Relaxed structures from a DFT study of Cl at the coincidence interface of Cu(111) with C-terminated 3C-SiC(-1-1-1)

They can include metastable forms and reference structures, such as a clean host or a free molecule. Learned potentials proposed many of the starting structures, and made any amorphous part.

A slab (C36ClCu91Si36, net moment 8.8 μB), relaxed in r2SCAN with the first 31 atoms held:
164
Lattice="8.8487 2.1895 0 -6.3205 6.5684 0 0 0 35.66" pbc="T T F"
C 0.001 0 13.914
C 5.888 1.47 13.917
C -2.095 2.189 13.915
C 0.859 2.925 13.917
C 3.794 3.649 13.915
C -1.263 5.109 13.92
C 1.683 5.848 13.915
C 4.634 6.553 13.917
C -3.376 7.29 13.915
Si -0.4 1.71 14.564
Si 2.542 2.425 14.586
Si 5.479 3.177 14.586
Si -2.523 3.885 14.578
Si 0.427 4.629 14.578
Si 3.36 5.345 14.586
Si -4.638 6.062 14.564
Si -1.692 6.812 14.578
Si 1.25 7.555 14.564
Cu 0.001 0 16.609
Cu 1.297 2.202 16.744
Cu 6.296 2.211 16.744
Cu 3.789 6.535 16.744
Cu -1.202 2.198 16.786
Cu 3.759 2.184 16.779
Cu 2.542 4.412 16.779
Cu 5.08 4.352 16.779
Cu -3.814 6.511 16.786
Cu 1.227 6.617 16.786
Cu -2.509 4.326 16.877
Cu 0.038 4.421 16.877
Cu -1.317 6.58 16.877
C 2.951 0.73 6.502
C -2.106 2.189 6.502
C 0.844 2.919 6.502
C 3.794 3.649 6.501
C -4.212 4.378 6.502
C -1.263 5.108 6.502
C 1.687 5.838 6.501
C -6.319 6.568 6.501
C -0.42 8.027 6.502
Si -0.42 1.703 6.937
Si 2.529 2.433 6.937
Si 5.479 3.162 6.937
Si -2.527 3.891 6.938
Si 0.423 4.622 6.938
Si 3.373 5.351 6.937
Si -4.634 6.081 6.937
Si -1.685 6.811 6.938
Si 1.265 7.541 6.937
C -0.42 1.703 8.881
C 2.529 2.433 8.881
C 5.478 3.161 8.882
C -2.526 3.891 8.882
C 0.423 4.623 8.882
C 3.374 5.352 8.881
C -4.633 6.082 8.881
C -1.685 6.811 8.882
C 1.265 7.541 8.881
Si 1.265 1.216 9.496
Si 4.213 1.945 9.498
Si 7.165 2.676 9.496
Si -0.84 3.406 9.498
Si 2.109 4.137 9.498
Si 5.059 4.864 9.498
Si -2.948 5.593 9.498
Si 0 6.326 9.498
Si 2.951 7.055 9.496
C 1.266 1.216 11.391
C 4.211 1.945 11.393
C 7.165 2.676 11.391
C -0.837 3.407 11.393
C 2.11 4.139 11.393
C 5.061 4.863 11.393
C -2.949 5.591 11.393
C -0.001 6.328 11.394
C 2.951 7.055 11.391
Si 0.002 0 12.016
Si 5.897 1.464 12.023
Si -2.099 2.19 12.023
Si 0.85 2.92 12.023
Si 3.794 3.649 12.024
Si -1.263 5.109 12.028
Si 1.684 5.843 12.023
Si 4.634 6.563 12.023
Si -3.372 7.293 12.023
Cu 0.017 1.45 18.831
Cu -5.07 5.825 18.834
Cu 1.262 8.045 18.833
Cu 2.538 1.445 18.872
Cu 5.059 1.479 18.89
Cu -1.25 3.644 18.901
Cu 1.281 3.635 18.891
Cu 3.792 3.647 18.886
Cu 6.326 3.662 18.871
Cu -2.536 5.825 18.899
Cu -0.004 5.848 18.902
Cu 2.514 5.835 18.871
Cu 5.037 5.828 18.889
Cu 1.262 0.718 20.916
Cu -2.533 2.916 20.945
Cu 0.005 2.903 20.94
Cu 2.534 2.905 20.944
Cu 5.058 2.926 20.948
Cu 7.588 2.918 20.918
Cu -3.804 5.099 20.939
Cu 1.263 5.1 20.946
Cu 3.781 5.1 20.946
Cu -2.526 7.293 20.944
Cu 0.002 7.303 20.939
Cu 2.52 7.297 20.918
Cu -1.266 5.103 20.954
Cu -1.271 2.177 23.004
Cu 1.262 2.172 22.997
Cu 3.792 2.178 23.005
Cu 6.319 2.185 22.997
Cu -2.535 4.368 23.009
Cu -0.006 4.364 23
Cu 2.521 4.364 23.005
Cu 5.05 4.377 23.013
Cu -3.8 6.559 22.996
Cu -1.266 6.56 23.002
Cu 1.26 6.559 22.996
Cu 3.781 6.559 22.996
Cu 2.522 8.748 22.992
Cu -0.004 1.447 25.063
Cu 2.522 1.447 25.069
Cu 5.048 1.447 25.066
Cu -1.264 3.631 25.074
Cu 1.258 3.631 25.066
Cu 3.782 3.634 25.066
Cu 6.303 3.633 25.073
Cu -5.064 5.832 25.062
Cu -2.538 5.832 25.065
Cu -0.009 5.825 25.061
Cu 2.52 5.825 25.061
Cu 5.045 5.841 25.075
Cu 1.257 8.018 25.059
Cu 1.262 0.714 27.141
Cu -2.541 2.901 27.105
Cu 0.006 2.888 27.149
Cu 2.516 2.892 27.142
Cu 5.026 2.889 27.149
Cu 7.575 2.905 27.106
Cu -3.803 5.114 27.149
Cu -1.28 5.089 27.11
Cu 1.25 5.087 27.111
Cu 3.783 5.087 27.108
Cu -2.544 7.286 27.144
Cu -0.009 7.281 27.111
Cu 2.52 7.278 27.108
Cu 2.514 4.395 29.135
Cu -1.241 6.529 29.137
Cu 2.485 8.716 29.132
Cu -1.295 2.165 29.153
Cu 1.204 2.194 29.22
Cu 3.825 2.196 29.223
Cu 6.321 2.167 29.154
Cu -2.529 4.343 29.155
Cu -0.019 4.368 29.158
Cu 5.051 4.374 29.153
Cu -3.802 6.494 29.221
Cu 1.253 6.546 29.158
Cu 3.775 6.537 29.155
Cl 2.515 1.438 31.038

A slab (C36ClCu91Si36, net moment 8.8 μB), relaxed in r2SCAN with the first 31 atoms held:
164
Lattice="8.8487 2.1895 0 -6.3205 6.5684 0 0 0 35.66" pbc="T T F"
C 0.001 0 13.914
C 5.888 1.47 13.917
C -2.095 2.189 13.915
C 0.859 2.925 13.917
C 3.794 3.649 13.915
C -1.263 5.109 13.92
C 1.683 5.848 13.915
C 4.634 6.553 13.917
C -3.376 7.29 13.915
Si -0.4 1.71 14.564
Si 2.542 2.425 14.586
Si 5.479 3.177 14.586
Si -2.523 3.885 14.578
Si 0.427 4.629 14.578
Si 3.36 5.345 14.586
Si -4.638 6.062 14.564
Si -1.692 6.812 14.578
Si 1.25 7.555 14.564
Cu 0.001 0 16.609
Cu 1.297 2.202 16.744
Cu 6.296 2.211 16.744
Cu 3.789 6.535 16.744
Cu -1.202 2.198 16.786
Cu 3.759 2.184 16.779
Cu 2.542 4.412 16.779
Cu 5.08 4.352 16.779
Cu -3.814 6.511 16.786
Cu 1.227 6.617 16.786
Cu -2.509 4.326 16.877
Cu 0.038 4.421 16.877
Cu -1.317 6.58 16.877
C 2.951 0.73 6.502
C -2.106 2.188 6.502
C 0.844 2.919 6.502
C 3.793 3.648 6.502
C -4.212 4.378 6.502
C -1.263 5.108 6.503
C 1.687 5.838 6.502
C -6.319 6.568 6.502
C -0.42 8.027 6.502
Si -0.42 1.702 6.937
Si 2.529 2.433 6.938
Si 5.479 3.161 6.938
Si -2.527 3.891 6.938
Si 0.423 4.622 6.939
Si 3.373 5.351 6.938
Si -4.634 6.081 6.937
Si -1.685 6.811 6.939
Si 1.265 7.541 6.938
C -0.42 1.703 8.881
C 2.529 2.433 8.882
C 5.478 3.161 8.882
C -2.526 3.891 8.882
C 0.423 4.623 8.882
C 3.374 5.352 8.882
C -4.633 6.081 8.881
C -1.685 6.811 8.882
C 1.265 7.541 8.881
Si 1.265 1.216 9.496
Si 4.213 1.945 9.498
Si 7.165 2.676 9.496
Si -0.84 3.406 9.498
Si 2.109 4.137 9.498
Si 5.059 4.864 9.498
Si -2.949 5.593 9.498
Si 0 6.326 9.498
Si 2.951 7.055 9.496
C 1.266 1.216 11.392
C 4.211 1.945 11.393
C 7.165 2.676 11.392
C -0.837 3.407 11.394
C 2.11 4.139 11.394
C 5.061 4.863 11.393
C -2.949 5.591 11.394
C -0.001 6.328 11.394
C 2.951 7.055 11.391
Si 0.001 0 12.016
Si 5.897 1.464 12.024
Si -2.1 2.19 12.023
Si 0.85 2.92 12.024
Si 3.794 3.649 12.024
Si -1.263 5.109 12.029
Si 1.684 5.843 12.023
Si 4.634 6.563 12.023
Si -3.372 7.293 12.023
Cu 0.018 1.45 18.833
Cu -5.07 5.825 18.833
Cu 1.263 8.043 18.833
Cu 2.539 1.444 18.872
Cu 5.059 1.477 18.89
Cu -1.25 3.643 18.9
Cu 1.282 3.635 18.889
Cu 3.793 3.646 18.887
Cu 6.326 3.661 18.872
Cu -2.536 5.824 18.898
Cu -0.003 5.848 18.902
Cu 2.515 5.834 18.87
Cu 5.038 5.826 18.891
Cu 1.262 0.717 20.918
Cu -2.532 2.915 20.946
Cu 0.008 2.904 20.939
Cu 2.533 2.904 20.946
Cu 5.058 2.921 20.948
Cu 7.588 2.916 20.916
Cu -3.806 5.1 20.936
Cu 1.264 5.098 20.947
Cu 3.78 5.097 20.945
Cu -2.526 7.291 20.944
Cu 0.002 7.302 20.941
Cu 2.522 7.294 20.919
Cu -1.266 5.101 20.952
Cu -1.267 2.175 22.997
Cu 1.261 2.171 23
Cu 3.79 2.174 23.006
Cu 6.321 2.183 22.999
Cu -2.538 4.369 23.001
Cu -0.005 4.367 23.001
Cu 2.52 4.361 23.013
Cu 5.049 4.37 23.007
Cu -3.8 6.555 22.996
Cu -1.266 6.559 23
Cu 1.26 6.558 22.999
Cu 3.782 6.554 22.997
Cu 2.521 8.745 22.993
Cu -0.01 1.442 25.069
Cu 2.515 1.44 25.068
Cu 5.053 1.447 25.064
Cu -1.273 3.631 25.062
Cu 1.246 3.63 25.067
Cu 3.788 3.629 25.068
Cu 6.316 3.635 25.07
Cu -5.067 5.824 25.06
Cu -2.536 5.826 25.06
Cu -0.008 5.831 25.068
Cu 2.521 5.83 25.066
Cu 5.053 5.824 25.068
Cu 1.256 8.017 25.069
Cu 1.24 0.702 27.14
Cu -2.53 2.889 27.141
Cu -0.027 2.887 27.139
Cu 2.515 2.898 27.105
Cu 5.059 2.891 27.138
Cu -3.801 5.087 27.109
Cu -1.275 5.089 27.109
Cu 1.253 5.086 27.105
Cu 3.781 5.088 27.104
Cu -2.54 7.276 27.109
Cu -0.007 7.291 27.141
Cu 2.516 7.292 27.138
Cu 7.573 2.898 27.151
Cu 1.282 2.186 29.141
Cu 5.011 4.371 29.142
Cu 1.255 6.508 29.143
Cu 6.269 2.143 29.22
Cu -1.276 2.209 29.223
Cu 3.767 2.161 29.151
Cu -2.543 4.37 29.153
Cu -0.01 4.368 29.152
Cu 2.516 4.356 29.152
Cu -3.79 6.541 29.152
Cu -1.286 6.534 29.153
Cu 3.791 6.537 29.152
Cu 2.553 8.712 29.22
Cl 7.567 2.896 31.051

A slab (C36ClCu90Si36, net moment 8.8 μB), relaxed in r2SCAN with the first 31 atoms held:
163
Lattice="8.8487 2.1895 0 -6.3205 6.5684 0 0 0 35.66" pbc="T T F"
C 0.001 0 13.914
C 5.888 1.47 13.917
C -2.095 2.189 13.915
C 0.859 2.925 13.917
C 3.794 3.649 13.915
C -1.263 5.109 13.92
C 1.683 5.848 13.915
C 4.634 6.553 13.917
C -3.376 7.29 13.915
Si -0.4 1.71 14.564
Si 2.542 2.425 14.586
Si 5.479 3.177 14.586
Si -2.523 3.885 14.578
Si 0.427 4.629 14.578
Si 3.36 5.345 14.586
Si -4.638 6.062 14.564
Si -1.692 6.812 14.578
Si 1.25 7.555 14.564
Cu 0.001 0 16.609
Cu 1.297 2.202 16.744
Cu 6.296 2.211 16.744
Cu 3.789 6.535 16.744
Cu -1.202 2.198 16.786
Cu 3.759 2.184 16.779
Cu 2.542 4.412 16.779
Cu 5.08 4.352 16.779
Cu -3.814 6.511 16.786
Cu 1.227 6.617 16.786
Cu -2.509 4.326 16.877
Cu 0.038 4.421 16.877
Cu -1.317 6.58 16.877
C 0.001 0 6.5
C 2.951 0.73 6.5
C 5.9 1.459 6.5
C -2.106 2.189 6.5
C 0.844 2.92 6.5
C 3.794 3.649 6.5
C -4.212 4.379 6.5
C -1.263 5.109 6.501
C 1.687 5.839 6.5
Si -0.42 1.703 6.936
Si 2.529 2.433 6.936
Si 5.479 3.162 6.936
Si -2.526 3.892 6.937
Si 0.423 4.623 6.937
Si 3.373 5.352 6.936
Si -4.633 6.082 6.936
Si -1.684 6.812 6.937
Si 1.266 7.541 6.936
C -0.42 1.703 8.88
C 2.529 2.434 8.88
C 5.479 3.162 8.88
C -2.526 3.892 8.881
C 0.423 4.624 8.881
C 3.374 5.352 8.88
C -4.633 6.082 8.88
C -1.685 6.811 8.881
C 1.265 7.542 8.88
Si 1.265 1.216 9.495
Si 4.214 1.946 9.496
Si 7.165 2.676 9.495
Si -0.84 3.407 9.497
Si 2.109 4.137 9.496
Si 5.059 4.864 9.496
Si -2.949 5.594 9.497
Si 0 6.326 9.497
Si 2.951 7.055 9.495
C 1.265 1.216 11.39
C 4.211 1.945 11.393
C 7.165 2.676 11.39
C -0.837 3.407 11.393
C 2.109 4.139 11.392
C 5.06 4.863 11.392
C -2.949 5.591 11.393
C -0.002 6.329 11.393
C 2.951 7.055 11.39
Si 0.001 0 12.016
Si 5.897 1.464 12.023
Si -2.1 2.19 12.022
Si 0.85 2.92 12.023
Si 3.794 3.649 12.023
Si -1.263 5.109 12.028
Si 1.684 5.843 12.022
Si 4.634 6.563 12.023
Si -3.372 7.293 12.023
Cu 0.017 1.449 18.833
Cu -5.07 5.825 18.835
Cu 1.263 8.045 18.831
Cu 2.539 1.444 18.869
Cu 5.06 1.477 18.89
Cu -1.251 3.642 18.899
Cu 1.283 3.634 18.889
Cu 3.793 3.646 18.888
Cu 6.327 3.661 18.871
Cu -2.535 5.826 18.901
Cu -0.003 5.85 18.901
Cu 2.514 5.834 18.87
Cu 5.039 5.827 18.888
Cu 1.261 0.717 20.917
Cu -2.533 2.914 20.945
Cu 0.008 2.903 20.935
Cu 2.534 2.902 20.945
Cu 5.059 2.921 20.945
Cu 7.586 2.913 20.919
Cu -3.806 5.1 20.936
Cu 1.263 5.098 20.945
Cu 3.781 5.1 20.944
Cu -2.528 7.293 20.947
Cu 0.002 7.303 20.939
Cu 2.52 7.295 20.918
Cu -1.266 5.101 20.95
Cu -1.268 2.175 22.993
Cu 1.261 2.174 22.999
Cu 3.794 2.181 23.012
Cu 6.316 2.181 23.005
Cu -2.537 4.368 23
Cu -0.005 4.364 22.997
Cu 2.522 4.363 23.002
Cu 5.048 4.37 23.007
Cu -3.803 6.557 22.996
Cu -1.267 6.559 22.997
Cu 1.259 6.559 22.997
Cu 3.78 6.559 22.998
Cu 2.523 8.745 22.994
Cu -0.005 1.44 25.063
Cu 2.52 1.442 25.059
Cu 5.041 1.435 25.076
Cu -1.272 3.631 25.057
Cu 1.255 3.634 25.064
Cu 3.783 3.645 25.08
Cu 6.316 3.632 25.06
Cu -5.065 5.824 25.072
Cu -2.541 5.824 25.058
Cu -0.009 5.825 25.058
Cu 2.521 5.827 25.059
Cu 5.047 5.829 25.064
Cu 1.261 8.014 25.063
Cu 1.24 0.696 27.144
Cu -2.542 2.893 27.102
Cu -0.008 2.883 27.113
Cu 2.521 2.889 27.109
Cu 5.05 2.895 27.099
Cu 7.601 2.883 27.143
Cu -3.814 5.095 27.139
Cu -1.274 5.088 27.101
Cu 1.261 5.089 27.107
Cu -2.564 7.261 27.146
Cu 0.007 7.283 27.111
Cu 2.522 7.294 27.146
Cu 3.781 5.117 27.15
Cu -1.281 2.179 29.119
Cu 1.263 2.203 29.125
Cu 6.294 2.164 29.118
Cu -2.508 4.344 29.126
Cu 5.062 4.336 29.146
Cu -1.252 6.544 29.143
Cu 1.227 6.513 29.124
Cu 3.791 2.18 29.152
Cu -0.01 4.345 29.157
Cu 2.519 4.345 29.155
Cu 3.771 6.498 29.214
Cu -3.765 6.581 29.211
Cl -5.093 5.834 30.882
